Relaxed crystal structures

Mn(SCN)2 (C2/m), relaxed in r2SCAN+rVV10:
{"group": "C2/m", "cell": {"a": 10.653, "b": 3.846, "c": 6.11, "beta": 103.22}, "sites": [["Mn", "2a", 0, 0, 0], ["C", "4i", 0.2424, 0, 0.7802], ["N", "4i", 0.1419, 0, 0.8273], ["S", "4i", 0.3829, 0, 0.7162]]}

BiMnSbS4 (Cmc21), relaxed in r2SCAN+rVV10:
{"group": "Cmc2_1", "cell": {"a": 3.853, "b": 12.574, "c": 13.478}, "sites": [["Mn", "4a", 0, 0.8844, 0], ["Sb", "4a", 0, 0.1689, 0.1223], ["Bi", "4a", 0, 0.5963, 0.8566], ["S", "4a", 0, 0.8026, 0.1705], ["S", "4a", 0, 0.5193, 0.0388], ["S", "4a", 0, 0.2508, 0.9535], ["S", "4a", 0, 0.9533, 0.8265]]}

BiMnSbS4 (P21), relaxed in r2SCAN+rVV10:
{"group": "P2_1", "cell": {"a": 3.886, "b": 13.577, "c": 6.529, "beta": 107.14}, "sites": [["Mn", "2a", 1.0425, 0, 0.7638], ["Sb", "2a", 0.287, 0.1295, 0.3257], ["Bi", "2a", 0.7675, 0.8651, 0.186], ["S", "2a", 0.9546, 0.1683, 0.5995], ["S", "2a", 0.6865, 0.0459, 0.0271], ["S", "2a", 0.4013, 0.961, 0.4906], ["S", "2a", 0.1204, 0.8267, 0.9022]]}

MnSbS2Br (C2/m), relaxed in r2SCAN+rVV10:
{"group": "C2/m", "cell": {"a": 12.559, "b": 3.84, "c": 9.47, "beta": 91.63}, "sites": [["Mn", "2a", 0, 0, 0], ["Mn", "2c", 0, 0, 0.5], ["Sb", "4i", 0.2908, 0, 0.1921], ["S", "4i", 0.9272, 0, 0.2429], ["S", "4i", 0.639, 0, 0.0511], ["Br", "4i", 0.6345, 0, 0.4328]]}

MnSbS2Br (C2/m), relaxed in r2SCAN+U+rVV10:
{"group": "C2/m", "cell": {"a": 12.62, "b": 3.852, "c": 9.532, "beta": 91.54}, "sites": [["Mn", "2a", 0, 0, 0], ["Mn", "2c", 0, 0, 0.5], ["Sb", "4i", 0.2905, 0, 0.1914], ["S", "4i", 0.9251, 0, 0.2429], ["S", "4i", 0.64, 0, 0.0504], ["Br", "4i", 0.6345, 0, 0.4315]]}

BiMnSbSe2S2 (P21), relaxed in r2SCAN+rVV10:
{"group": "P2_1", "cell": {"a": 3.938, "b": 13.808, "c": 6.71, "beta": 107.07}, "sites": [["Mn", "2a", 0.9095, 0, 0.7769], ["Sb", "2a", 0.1751, 0.1242, 0.3259], ["Bi", "2a", 0.6136, 0.8606, 0.1764], ["Se", "2a", 0.8189, 0.1752, 0.6025], ["S", "2a", 0.5351, 0.0382, 0.0259], ["Se", "2a", 0.2658, 0.9505, 0.4918], ["S", "2a", -0.0285, 0.8296, 0.8984]]}

MnSn2S2Cl2 (C2/m), relaxed in r2SCAN+rVV10:
{"group": "C2/m", "cell": {"a": 12.473, "b": 3.877, "c": 16.327, "beta": 117.26}, "sites": [["Mn", "2a", 0, 0, 0], ["Mn", "2d", 0.5, 0, 0.5], ["Sn", "4i", 0.3365, 0, 0.1234], ["Sn", "4i", 0.6882, 0, 0.376], ["Cl", "4i", 0.0302, 0, 0.1598], ["S", "4i", 0.6567, 0, 0.0336], ["Cl", "4i", 0.339, 0, 0.3408], ["S", "4i", 0.8825, 0, 0.5328]]}

BiMnSbSeS3 (Cmc21), relaxed in r2SCAN+rVV10:
{"group": "Cmc2_1", "cell": {"a": 3.89, "b": 12.503, "c": 13.889}, "sites": [["Mn", "4a", 0, 0.8764, 0], ["Sb", "4a", 0, 0.1578, 0.126], ["Bi", "4a", 0, 0.5896, 0.8653], ["Se", "4a", 0, 0.7997, 0.1794], ["S", "4a", 0, 0.509, 0.0393], ["S", "4a", 0, 0.2415, 0.9614], ["S", "4a", 0, 0.9468, 0.8323]]}

MnInGaS4 (P3m1), relaxed in r2SCAN+U+rVV10:
{"group": "P3m1", "cell": {"a": 3.821, "c": 12.016}, "sites": [["In", "1a", 0, 0, 0.5], ["Mn", "1b", "1/3", "2/3", 0.179], ["Ga", "1c", "2/3", "1/3", 0.8154], ["S", "1c", "2/3", "1/3", 0.1133], ["S", "1b", "1/3", "2/3", 0.3912], ["S", "1c", "2/3", "1/3", 0.6266], ["S", "1b", "1/3", "2/3", 0.883]]}

Bi3Mn2SbSeS7 (Cm), relaxed in r2SCAN+rVV10:
{"group": "Cm", "cell": {"a": 12.57, "b": 3.901, "c": 14.855, "beta": 114.73}, "sites": [["Mn", "2a", 0, 0, 0], ["Mn", "2a", 0.5038, 0, 0.5052], ["Sb", "2a", 0.3424, 0, 0.1308], ["Bi", "2a", 0.6499, 0, 0.8718], ["Bi", "2a", 0.7179, 0, 0.3688], ["Bi", "2a", 0.2913, 0, 0.6444], ["Se", "2a", 0.0088, 0, 0.184], ["S", "2a", 0.9862, 0, 0.8249], ["S", "2a", 0.649, 0, 0.0511], ["S", "2a", 0.3444, 0, 0.9584], ["S", "2a", 0.3454, 0, 0.3355], ["S", "2a", 0.6609, 0, 0.676], ["S", "2a", 0.888, 0, 0.5475], ["S", "2a", 0.1195, 0, 0.4664]]}

Bi3Mn2SbS8 (Cm), relaxed in r2SCAN+rVV10:
{"group": "Cm", "cell": {"a": 12.579, "b": 3.884, "c": 14.74, "beta": 115.48}, "sites": [["Mn", "2a", 0, 0, 0], ["Mn", "2a", 0.4929, 0, 0.4963], ["Sb", "2a", 0.3443, 0, 0.125], ["Bi", "2a", 0.6452, 0, 0.8662], ["Bi", "2a", 0.7039, 0, 0.3561], ["Bi", "2a", 0.2828, 0, 0.6367], ["S", "2a", -0.0001, 0, 0.1726], ["S", "2a", 0.9813, 0, 0.8206], ["S", "2a", 0.6511, 0, 0.0507], ["S", "2a", 0.3421, 0, 0.9508], ["S", "2a", 0.3324, 0, 0.3248], ["S", "2a", 0.6524, 0, 0.6692], ["S", "2a", 0.8765, 0, 0.5382], ["S", "2a", 0.1076, 0, 0.4564]]}

Bi3Mn2SbSeS7 (P21/m), relaxed in r2SCAN+rVV10:
{"group": "P2_1/m", "cell": {"a": 11.647, "b": 3.917, "c": 14.112, "beta": 89.56}, "sites": [["Mn", "2e", 0.3226, 0.25, 0.3305], ["Mn", "2e", 0.8227, 0.25, 0.1683], ["Bi", "2e", 0.1387, 0.25, 0.072], ["Bi", "2e", 0.6377, 0.25, 0.4264], ["Sb", "2e", 0.05, 0.75, 0.3828], ["Bi", "2e", 0.5533, 0.75, 0.11], ["S", "2e", 0.2019, 0.75, 0.2624], ["S", "2e", 0.7048, 0.75, 0.2383], ["S", "2e", 0.4273, 0.25, 0.1769], ["S", "2e", 0.9386, 0.25, 0.3148], ["Se", "2e", 0.2145, 0.25, 0.4952], ["S", "2e", 0.7261, 0.25, 0.0112], ["S", "2e", 0.4535, 0.75, 0.4012], ["S", "2e", 0.9574, 0.75, 0.0977]]}
